Relaxed structures from a DFT study of randomly placed B atoms on N sites in HfN (Fm-3m); 12.0 per 100 lattice sites, or 24% of the N sites

They can include metastable forms, forms that only their symmetry keeps from distorting, and reference structures, such as a clean host or a free molecule. Many lattices were held, and may come from another functional. Learned potentials proposed many of the starting structures, and made any amorphous part.

A periodic cell (25 B, 104 Hf and 79 N atoms), relaxed in PBEsol with the lattice free:
208
Lattice="6.8424 -9.1232 6.8413 -11.3992 -6.8416 -0.0038 4.5562 -6.8421 -11.3964" pbc="T T T"
N -4.623 -15.995 -9.119
Hf -4.559 -13.687 -9.095
B -2.291 -13.671 -9.116
Hf 0.044 -13.686 -9.083
N -4.556 -11.394 -9.098
Hf -2.281 -11.394 -9.135
B 0.02 -11.387 -9.101
Hf 2.287 -11.425 -9.111
N 2.323 -9.155 -9.1
N -2.294 -9.083 -9.132
Hf 0.018 -9.123 -9.113
Hf 4.547 -9.134 -9.11
Hf 2.263 -6.864 -9.102
N 4.556 -6.905 -9.095
N 0.003 -18.304 -6.865
Hf 6.841 -13.684 -6.852
N -6.795 -11.442 -6.853
N 6.817 -11.419 -6.86
N -0.001 -9.099 -6.853
N 4.554 -9.145 -6.871
Hf -2.28 -18.232 -6.85
Hf -4.559 -15.968 -6.84
B -2.299 -15.963 -6.847
Hf 0.026 -15.965 -6.836
N 2.341 -15.958 -6.832
N -4.585 -13.662 -6.81
Hf -2.265 -13.662 -6.835
N 0.046 -13.653 -6.809
Hf 2.286 -13.699 -6.839
N 4.563 -13.688 -6.837
Hf -4.548 -11.399 -6.842
N -2.296 -11.386 -6.818
Hf 0.006 -11.397 -6.834
N 2.309 -11.442 -6.833
Hf 4.556 -11.406 -6.836
Hf 2.265 -9.152 -6.828
N -4.533 -9.129 -6.849
Hf -2.259 -9.134 -6.846
Hf 0.003 -6.851 -6.826
N 2.261 -6.871 -6.825
Hf 4.544 -6.852 -6.826
Hf 2.283 -4.581 -6.831
N 0.009 -20.535 -4.604
Hf 2.272 -20.516 -4.562
N -2.302 -18.264 -4.632
Hf -0.021 -18.26 -4.587
N 2.296 -18.242 -4.582
Hf 4.566 -18.235 -4.576
B 6.831 -18.234 -4.563
N -4.587 -15.958 -4.588
Hf -2.304 -15.95 -4.564
B 0.017 -15.964 -4.567
Hf 2.271 -15.979 -4.56
B 9.125 -15.976 -4.568
N 4.543 -15.942 -4.553
Hf 6.836 -15.946 -4.574
Hf -4.558 -13.683 -4.554
Hf 0 -13.673 -4.568
N 2.324 -13.693 -4.578
Hf 4.568 -13.694 -4.589
N 6.806 -13.668 -4.604
Hf 9.112 -13.676 -4.589
N -2.293 -13.644 -4.558
N 4.551 -11.452 -4.607
Hf -6.847 -11.394 -4.581
N -4.541 -11.407 -4.579
N 0 -11.416 -4.566
Hf 2.256 -11.414 -4.557
Hf 6.848 -11.393 -4.573
Hf -4.553 -9.136 -4.571
B -2.299 -9.122 -4.569
Hf 0.003 -9.119 -4.577
B 2.29 -9.141 -4.562
N -4.606 -6.865 -4.592
N -0.009 -6.85 -4.588
Hf -2.284 -6.831 -4.553
B 4.566 -6.846 -4.558
Hf 0.024 -4.581 -4.591
Hf -2.268 -11.404 -4.54
N -6.822 -9.066 -4.532
Hf 4.565 -9.142 -4.546
Hf 2.255 -6.835 -4.532
N 2.301 -4.56 -4.544
Hf 0.018 -20.559 -2.302
Hf -2.278 -18.251 -2.336
B 0.039 -18.274 -2.288
Hf 2.28 -18.259 -2.28
N 2.353 -15.964 -2.267
Hf 4.577 -15.97 -2.299
Hf -4.577 -15.936 -2.282
B -2.296 -15.933 -2.273
Hf -2.308 -13.66 -2.256
B 0.008 -13.658 -2.257
Hf 2.273 -13.688 -2.272
N 4.542 -13.73 -2.334
Hf 6.833 -13.695 -2.287
B 9.122 -13.72 -2.289
N -4.577 -13.649 -2.255
B -6.834 -11.387 -2.276
Hf -4.561 -11.389 -2.288
N -2.298 -11.394 -2.254
Hf -0.014 -11.4 -2.277
N 2.276 -11.433 -2.303
Hf 4.535 -11.412 -2.306
B 6.81 -11.405 -2.315
N -9.1 -9.106 -2.26
Hf -6.848 -9.11 -2.275
N -4.588 -9.116 -2.309
B -0.005 -9.121 -2.252
Hf 2.289 -9.126 -2.25
N 4.551 -9.119 -2.258
Hf 4.543 -6.852 -2.255
N -6.849 -6.8 -2.334
Hf -4.558 -6.835 -2.295
N -2.295 -6.838 -2.263
Hf 0 -6.838 -2.28
Hf -2.312 -4.552 -2.258
B -0.002 -4.564 -2.256
Hf 2.279 -4.556 -2.265
Hf 0.043 -15.969 -2.235
N 6.805 -15.973 -2.242
Hf -2.304 -9.104 -2.245
N 2.282 -6.84 -2.236
Hf 0.001 -2.244 -2.248
Hf 0.018 -18.253 0.014
B -2.256 -18.246 0.023
Hf 2.286 -15.979 -0.009
N 4.559 -15.987 -0.046
N -4.583 -15.895 0.022
Hf -2.277 -15.95 0.008
N 6.833 -13.758 -0.025
Hf -4.563 -13.681 -0.007
Hf -0.009 -13.667 0.014
N 2.26 -13.724 -0.018
Hf 4.558 -13.703 -0.014
N -2.308 -13.638 0.047
Hf -6.833 -11.387 -0.002
N -4.551 -11.438 -0.004
Hf -2.291 -11.372 0
N -0.052 -11.401 0.034
Hf 2.248 -11.394 -0.032
B 4.534 -11.403 -0.018
Hf 6.839 -11.399 -0.002
Hf -9.109 -9.137 0.002
N -6.857 -9.138 -0.033
Hf -4.557 -9.147 -0.023
N -2.257 -9.131 0.029
Hf 0.007 -9.125 0.013
N 2.29 -9.084 0.032
Hf 4.554 -9.136 -0.011
B -4.535 -6.851 -0.032
Hf -2.26 -6.864 -0.003
B -9.133 -6.84 -0.012
Hf -6.833 -6.842 -0.027
N 0.029 -6.845 0.048
Hf 2.289 -6.847 0.004
N 4.569 -6.834 0.039
Hf -4.557 -4.564 -0.025
N -2.231 -4.591 0.028
Hf 0.007 -4.57 0.013
N 2.287 -4.587 0.035
N -6.877 -4.523 -0.032
Hf -2.259 -2.307 -0.006
N 0.029 -2.307 0.047
Hf -0.008 -0.015 -0.001
N 0.036 -15.94 0.063
Hf -6.863 -9.141 2.239
Hf -2.265 -18.246 2.297
Hf -4.56 -15.96 2.28
Hf -0.006 -15.955 2.277
N -2.27 -15.904 2.294
N -4.565 -13.676 2.274
Hf -2.306 -13.663 2.286
N -0.057 -13.688 2.312
Hf 2.255 -13.697 2.27
B 4.541 -13.701 2.279
N -6.854 -11.452 2.277
Hf -4.581 -11.397 2.267
N -2.288 -11.423 2.283
Hf -0.009 -11.389 2.289
B 2.243 -11.389 2.28
Hf 4.556 -11.366 2.319
B 6.858 -11.379 2.303
B -4.534 -9.148 2.27
Hf -2.272 -9.13 2.29
N 0.013 -9.099 2.307
Hf 2.291 -9.11 2.288
N 4.567 -9.059 2.273
N -2.196 -6.849 2.298
Hf 0.035 -6.848 2.304
N 2.297 -6.818 2.272
Hf 4.553 -6.843 2.278
N 0.039 -4.573 2.311
Hf 2.307 -4.556 2.272
N -4.56 -15.922 4.536
N -2.292 -13.658 4.546
N 2.232 -13.701 4.533
N 2.284 -9.082 4.541
N 4.568 -6.849 4.517
Hf -2.282 -15.961 4.564
Hf -4.561 -13.691 4.558
Hf -0.014 -13.65 4.582
Hf -2.296 -11.38 4.561
N -0.05 -11.402 4.557
Hf 2.279 -11.393 4.557
N 4.56 -11.396 4.59
Hf 0.027 -9.138 4.577
Hf 4.548 -9.14 4.566

A periodic cell (25 B, 104 Hf and 79 N atoms), relaxed in PBEsol with the lattice free:
208
Lattice="-11.41 0.0024 -6.8452 -4.5582 9.1199 9.1141 4.5549 9.1191 -9.115" pbc="T T T"
N -6.887 9.118 -13.661
Hf -4.588 9.073 -13.679
N -6.867 6.839 -11.396
Hf -4.565 6.837 -11.395
N -9.098 9.095 -11.407
Hf -6.835 9.113 -11.395
B -4.581 9.096 -11.367
Hf -2.249 9.073 -11.384
N 0.058 9.12 -11.379
N -6.889 11.372 -11.38
Hf -4.59 11.416 -11.375
B -9.141 13.665 -11.383
Hf -9.115 4.571 -9.141
B -6.852 4.579 -9.13
N -9.096 6.844 -9.132
Hf -6.829 6.846 -9.13
Hf -2.29 6.823 -9.116
N -4.572 6.855 -9.114
Hf -9.131 9.112 -9.147
N -6.843 9.148 -9.097
Hf -4.54 9.127 -9.119
N -2.282 9.073 -9.131
Hf -0.023 9.111 -9.117
N 2.261 9.136 -9.142
N -9.091 11.403 -9.107
Hf -6.854 11.409 -9.122
N -4.632 11.407 -9.08
Hf -2.283 11.379 -9.119
Hf -9.158 13.696 -9.128
N -6.866 13.659 -9.078
Hf -9.117 2.297 -6.864
N -6.824 2.301 -6.865
N -9.137 4.607 -6.852
Hf -6.856 4.564 -6.864
N -11.373 6.794 -6.868
B -2.306 6.807 -6.858
Hf -9.14 6.867 -6.86
N -6.868 6.866 -6.866
N -9.091 9.12 -6.87
Hf -2.337 9.113 -6.86
B 0.019 9.119 -6.853
Hf -9.171 11.371 -6.853
N 2.318 11.361 -6.861
N -6.837 15.91 -6.858
Hf -2.302 4.527 -6.843
Hf -11.388 4.569 -6.845
N -4.593 4.559 -6.809
Hf -4.575 6.834 -6.836
Hf 0.023 6.826 -6.824
N 2.316 6.833 -6.812
Hf -11.408 9.11 -6.845
Hf -6.86 9.132 -6.848
N -4.651 9.117 -6.834
Hf 2.278 9.102 -6.83
N -11.411 11.43 -6.829
N -6.891 11.398 -6.85
Hf -4.585 11.4 -6.816
B -2.317 11.414 -6.839
Hf 0.016 11.409 -6.836
N -9.125 13.629 -6.829
Hf -11.413 13.694 -6.84
Hf -6.871 13.662 -6.827
N -4.642 13.674 -6.845
Hf -2.331 13.728 -6.806
Hf -9.121 15.946 -6.835
Hf -11.381 2.263 -4.561
B -9.132 2.304 -4.577
Hf -6.805 2.293 -4.601
N -4.5 2.332 -4.564
N -11.372 4.526 -4.605
Hf -9.107 4.548 -4.56
N -6.816 4.606 -4.603
Hf -4.551 4.58 -4.563
Hf 0.003 4.552 -4.555
Hf -11.38 6.813 -4.594
N -9.091 6.827 -4.636
N -4.598 6.822 -4.58
Hf -2.274 6.806 -4.566
Hf 2.272 6.825 -4.553
Hf -6.839 6.859 -4.576
B -11.414 9.14 -4.586
Hf -9.132 9.134 -4.581
N -6.834 9.137 -4.602
Hf 0.007 9.113 -4.55
Hf -11.417 11.397 -4.565
N -9.127 11.435 -4.611
Hf -6.866 11.381 -4.566
N -4.636 11.399 -4.552
Hf -2.279 11.422 -4.553
Hf 2.256 11.403 -4.556
N -6.873 13.639 -4.564
N -11.385 13.687 -4.573
Hf -9.134 13.673 -4.562
Hf -4.584 13.683 -4.553
Hf -6.873 15.938 -4.563
B -4.566 15.943 -4.559
Hf -11.405 15.974 -4.561
N -2.299 4.504 -4.547
N 0.051 6.805 -4.543
Hf -4.552 9.106 -4.54
B -2.302 9.116 -4.549
N 0.018 11.422 -4.544
N -2.311 13.723 -4.512
Hf -0.033 13.691 -4.544
N -9.151 15.886 -4.546
B -6.815 2.27 -2.287
Hf -4.551 2.27 -2.285
N -2.247 2.256 -2.276
Hf 0.011 2.258 -2.286
Hf -11.4 4.545 -2.295
N -4.52 4.534 -2.322
Hf -2.278 4.544 -2.288
N -9.139 4.562 -2.281
Hf -6.83 4.551 -2.301
B -11.414 6.829 -2.272
Hf -9.138 6.826 -2.293
B -2.276 6.805 -2.264
Hf 0.034 6.815 -2.295
B -6.842 6.856 -2.3
Hf -4.565 6.85 -2.279
B -9.126 9.132 -2.292
B 0.028 9.12 -2.262
Hf -11.444 9.156 -2.267
Hf -6.852 9.15 -2.288
N -11.452 11.446 -2.308
Hf -9.15 11.408 -2.309
N -6.84 11.44 -2.293
Hf -4.566 11.399 -2.284
B -2.294 11.447 -2.251
Hf 0.021 11.426 -2.281
N -13.679 13.685 -2.294
Hf -11.409 13.696 -2.29
N -9.115 13.688 -2.319
Hf -6.853 13.67 -2.302
N -4.592 13.683 -2.281
Hf -2.282 13.704 -2.263
N -0.011 13.71 -2.261
N -6.846 15.901 -2.265
Hf -4.564 15.957 -2.286
N -2.295 15.977 -2.27
Hf -0.004 15.982 -2.269
N -0.001 4.505 -2.25
N -4.601 9.147 -2.248
Hf -2.311 9.13 -2.24
N -6.819 13.671 -0.054
Hf -0.006 0.013 0.007
N -4.505 2.266 -0.038
Hf -2.288 2.266 0
N -0.031 2.314 -0.02
N -2.231 4.509 -0.039
Hf -9.119 4.558 -0.007
B -6.852 4.577 -0.005
Hf -4.548 4.578 -0.028
N -13.693 6.837 0.012
Hf -11.424 6.833 -0.01
N -9.155 6.819 0.024
Hf -2.266 6.849 0.009
Hf -6.85 6.854 0.017
N -4.568 6.881 0.001
Hf -13.692 9.113 -0.002
N -11.426 9.098 0.007
Hf -9.142 9.11 -0.004
N -6.808 9.146 0.037
Hf -4.557 9.117 -0.009
N -2.324 9.147 0.028
N -13.721 11.411 -0.045
Hf -11.425 11.395 -0.018
B -9.121 11.406 -0.007
Hf -6.85 11.417 -0.005
N -4.558 11.384 0.004
Hf -2.262 11.402 0.014
Hf -9.108 13.692 -0.013
Hf -4.555 13.68 -0.003
N -2.278 13.686 0.011
N -4.569 15.949 -0.031
Hf -2.285 15.971 0.008
B -0.019 15.953 0.007
Hf -2.256 4.535 2.245
B -13.691 9.123 2.247
B -4.564 4.574 2.273
Hf -9.149 6.844 2.281
N -6.868 6.908 2.302
Hf -4.578 6.859 2.262
B -2.286 6.853 2.269
Hf -11.39 9.124 2.26
N -9.087 9.12 2.266
Hf -6.86 9.133 2.283
N -4.61 9.141 2.273
Hf -2.304 9.14 2.282
Hf -9.131 11.391 2.261
N -6.842 11.371 2.278
Hf -4.561 11.409 2.282
N -2.277 11.429 2.295
B -4.55 13.662 2.275
Hf -2.276 13.698 2.281
B -11.383 9.105 4.537
Hf -9.103 9.134 4.55
Hf -6.857 6.867 4.571
N -4.595 6.885 4.572
Hf -2.308 6.871 4.581
N -6.813 9.138 4.554
Hf -4.561 9.133 4.553
N -2.334 9.184 4.573
Hf -6.813 11.389 4.552
N -4.553 11.386 4.575
Hf -2.298 11.423 4.551
Hf -6.83 9.11 6.835
N -4.576 9.14 6.805

A periodic cell (25 B, 104 Hf and 79 N atoms), relaxed in PBEsol with the lattice free:
208
Lattice="-0.0017 -9.1194 9.1175 -4.5606 9.1151 9.1141 -13.6923 -2.2828 -2.2797" pbc="T T T"
Hf -13.687 -2.27 -2.263
Hf -13.682 -4.561 0.002
N -13.674 -2.302 0.006
Hf -11.417 -2.291 0.018
N -9.172 -2.288 0.004
Hf -6.841 -2.26 -0.009
Hf -13.698 -0.021 0.006
N -11.406 -0.044 0.015
Hf -9.137 -0.004 0.014
Hf -4.571 -0.002 0.003
N -2.257 -0.036 0.029
N -13.714 -4.546 2.271
Hf -11.417 -4.549 2.258
N -9.175 -4.532 2.278
Hf -13.686 -2.286 2.265
N -11.424 -2.262 2.266
Hf -9.121 -2.266 2.289
B -6.859 -2.28 2.271
Hf -4.557 -2.292 2.275
N -2.251 -2.303 2.275
N -13.678 -0.032 2.295
Hf -11.426 -0.004 2.277
N -9.189 -0.006 2.28
Hf -6.876 0.027 2.25
B -4.544 0.005 2.277
Hf -2.276 -0.017 2.291
N -2.282 2.244 2.297
B -15.959 2.26 2.294
Hf -13.683 2.255 2.272
N -11.402 2.255 2.31
Hf -9.117 2.259 2.278
Hf -4.558 2.28 2.281
N -13.699 -6.82 4.541
Hf -13.692 -4.561 4.533
Hf -9.148 -4.555 4.548
N -11.435 -4.541 4.54
N -2.279 -4.529 4.533
N -13.693 -2.292 4.53
Hf -11.437 -2.279 4.529
Hf -2.278 -2.277 4.531
N -15.943 -0.041 4.542
Hf -13.697 -0.022 4.54
Hf -9.131 -0.013 4.543
Hf -11.416 2.249 4.548
N -9.187 2.271 4.544
Hf -6.835 2.265 4.538
N -4.524 2.272 4.537
Hf -11.426 -6.826 4.555
N -9.153 -6.79 4.563
B -6.854 -4.567 4.578
Hf -4.567 -4.556 4.565
Hf 0 -4.557 4.556
N -9.179 -2.284 4.571
Hf -6.841 -2.275 4.577
N -4.508 -2.295 4.569
N -11.425 -0.008 4.554
B -6.852 -0.005 4.569
Hf -4.545 0.003 4.578
N -2.246 -0.032 4.57
N -13.656 2.248 4.559
Hf -15.968 2.268 4.563
Hf -2.269 2.258 4.55
Hf -13.712 4.544 4.56
N -11.423 4.493 4.563
Hf -9.13 4.545 4.56
N -15.996 4.577 4.584
Hf -4.559 4.56 4.566
B -13.69 -9.127 6.844
Hf -11.427 -9.1 6.847
Hf -6.869 -9.115 6.847
Hf -13.673 -6.827 6.839
N -11.394 -6.839 6.824
Hf -9.118 -6.838 6.837
Hf -4.571 -6.827 6.845
N -2.292 -6.813 6.821
Hf -11.396 -4.567 6.828
Hf -6.848 -4.564 6.84
N -4.56 -4.551 6.825
Hf -2.279 -4.554 6.837
N -13.646 -4.541 6.764
N -9.13 -4.547 6.817
N -15.945 -2.273 6.791
Hf -13.67 -2.279 6.822
N -11.381 -2.272 6.792
Hf -9.12 -2.289 6.819
Hf -4.561 -2.276 6.837
N -2.266 -2.266 6.778
Hf -15.945 -0.019 6.834
N -13.644 -0.006 6.788
Hf -11.398 -0.013 6.825
N -9.161 -0.044 6.811
N -4.51 -0.015 6.841
Hf -2.255 -0.005 6.83
N -11.425 2.249 6.789
B -15.962 2.29 6.835
Hf -13.693 2.275 6.836
Hf -9.126 2.257 6.822
B -6.834 2.28 6.838
Hf -4.542 2.282 6.815
N -13.693 4.557 6.843
Hf -11.411 4.559 6.844
N -9.152 4.561 6.815
N -4.559 4.599 6.845
N -11.41 6.806 6.83
Hf -9.128 6.831 6.832
Hf -4.56 6.835 6.848
N -9.16 -9.129 6.881
N -6.848 -6.823 6.854
Hf -0.016 -6.821 6.855
N -6.86 -2.307 6.876
Hf -6.837 -0.022 6.854
Hf -15.979 4.567 6.852
Hf -6.847 4.559 6.866
N -15.969 6.849 6.867
N -6.82 6.841 6.88
N -11.408 -0.009 9.038
N -6.869 -9.097 9.1
N -13.682 -6.889 9.139
Hf -11.425 -6.872 9.124
B -9.122 -6.852 9.117
Hf -2.299 -6.865 9.119
Hf -6.852 -6.843 9.107
N -4.587 -6.842 9.118
Hf -13.692 -4.605 9.114
B -11.401 -4.574 9.108
Hf -9.119 -4.56 9.118
N -6.848 -4.562 9.118
Hf -4.567 -4.577 9.122
B -2.277 -4.571 9.098
Hf -15.975 -2.274 9.114
B -13.686 -2.286 9.087
Hf -11.394 -2.281 9.116
N -9.103 -2.292 9.077
Hf -6.825 -2.276 9.14
B -4.566 -2.278 9.113
Hf -2.236 -2.259 9.088
N -15.996 0.002 9.118
Hf -13.708 0.012 9.091
Hf -9.113 -0.018 9.089
N -6.83 -0.037 9.116
Hf -4.547 0 9.119
Hf -15.987 2.291 9.117
N -13.696 2.3 9.09
Hf -11.421 2.259 9.12
B -9.135 2.279 9.113
Hf -6.841 2.271 9.14
B -4.545 2.279 9.125
N -15.98 4.59 9.113
Hf -13.708 4.553 9.114
B -11.427 4.554 9.091
Hf -9.12 4.566 9.111
Hf -4.574 4.577 9.114
N -9.094 6.836 9.096
Hf -6.846 6.847 9.126
N -4.579 6.855 9.115
N -6.843 4.615 9.158
Hf -11.417 -0.014 11.348
N -6.842 -6.799 11.364
N -13.663 -4.612 11.43
Hf -11.411 -4.579 11.385
N -9.129 -4.576 11.413
Hf -6.843 -4.559 11.396
N -4.594 -4.574 11.4
Hf -2.284 -4.599 11.388
Hf -15.974 -4.549 11.416
N -16.009 -2.274 11.426
Hf -13.682 -2.322 11.389
N -11.38 -2.334 11.391
Hf -9.136 -2.293 11.401
N -6.856 -2.3 11.386
Hf -4.573 -2.273 11.436
B -2.288 -2.28 11.404
Hf -15.986 -0.013 11.396
B -13.705 0.003 11.38
B -9.117 -0.018 11.377
Hf -6.827 0.004 11.379
N -4.554 0.025 11.418
B -15.988 2.291 11.395
Hf -13.673 2.295 11.384
N -11.41 2.277 11.391
Hf -9.133 2.294 11.416
N -6.83 2.321 11.435
Hf -4.552 2.29 11.399
Hf -11.409 4.544 11.385
N -9.069 4.558 11.41
Hf -6.84 4.559 11.389
N -4.594 4.574 11.405
B -6.856 -4.553 13.672
Hf -15.971 -2.272 13.683
B -13.707 -2.312 13.694
Hf -11.394 -2.303 13.66
N -9.131 -2.343 13.676
Hf -6.846 -2.277 13.687
N -4.563 -2.263 13.731
N -16.011 0 13.694
Hf -13.732 0.03 13.7
B -11.426 -0.008 13.677
Hf -9.134 -0.006 13.671
B -6.827 0.009 13.683
Hf -4.568 0.001 13.68
Hf -11.415 2.266 13.665
N -9.112 2.33 13.695
Hf -6.855 2.281 13.685
N -4.585 2.291 13.683
Hf -13.684 -2.28 15.955
B -9.126 -0.005 15.975
Hf -6.834 0.017 15.985
N -4.546 -0.016 15.972
